Relaxed structures: P63/mmc Mg(0001) on Pnma Np(010)

11 cells of Mg(0001) on 3 of Np(010), with [14-50] along [101]; the film is strained by +2.2% and −3.1% in the plane and +0.3% along its normal. The learned potential PET-MAD placed the film on the substrate, for up to three pairs of terminations. DFT then relaxed up to 6 Å on each side of the interface, with the rest of the substrate held and the rest of the film rigid, and the same atoms of each slab alone.

The strained slab of P63/mmc Mg(0001) alone (Mg55), relaxed in r2SCAN+rVV10:
55
Lattice="4.7465 6.5384 0 -9.493 6.5384 0 0 0 24" pbc="T T F"
Mg -3.483 2.541 6.77
Mg -0.463 3.135 6.769
Mg 2.557 3.729 6.77
Mg -5.641 4.918 6.77
Mg -2.62 5.513 6.769
Mg 0.4 6.107 6.771
Mg 3.42 6.702 6.769
Mg -7.799 7.296 6.769
Mg -4.778 7.891 6.769
Mg -1.758 8.485 6.769
Mg -3.915 10.863 6.769
Mg 0.047 1.437 9.425
Mg -2.111 3.815 9.424
Mg 0.909 4.409 9.425
Mg -7.289 5.598 9.425
Mg -4.268 6.192 9.424
Mg -1.248 6.787 9.425
Mg 1.773 7.381 9.425
Mg -6.426 8.57 9.425
Mg -3.405 9.164 9.424
Mg -0.385 9.759 9.425
Mg -5.563 11.542 9.425
Mg -3.479 2.546 11.998
Mg -0.459 3.141 11.998
Mg 2.561 3.735 11.998
Mg -5.637 4.924 11.998
Mg -2.616 5.518 11.998
Mg 0.404 6.113 11.998
Mg 3.424 6.707 11.998
Mg -7.794 7.301 11.998
Mg -4.774 7.896 11.998
Mg -1.754 8.49 11.998
Mg -3.911 10.868 11.998
Mg 0.024 1.416 14.598
Mg -2.133 3.793 14.598
Mg 0.887 4.388 14.598
Mg -7.311 5.576 14.598
Mg -4.291 6.171 14.598
Mg -1.27 6.765 14.598
Mg 1.75 7.36 14.598
Mg -6.448 8.548 14.598
Mg -3.428 9.143 14.598
Mg -0.407 9.737 14.598
Mg -5.585 11.52 14.598
Mg -3.481 2.545 17.218
Mg -0.461 3.139 17.218
Mg 2.56 3.734 17.218
Mg -5.639 4.923 17.218
Mg -2.618 5.517 17.218
Mg 0.402 6.112 17.218
Mg 3.423 6.706 17.218
Mg -7.796 7.3 17.218
Mg -4.776 7.895 17.218
Mg -1.755 8.489 17.218
Mg -3.913 10.867 17.218
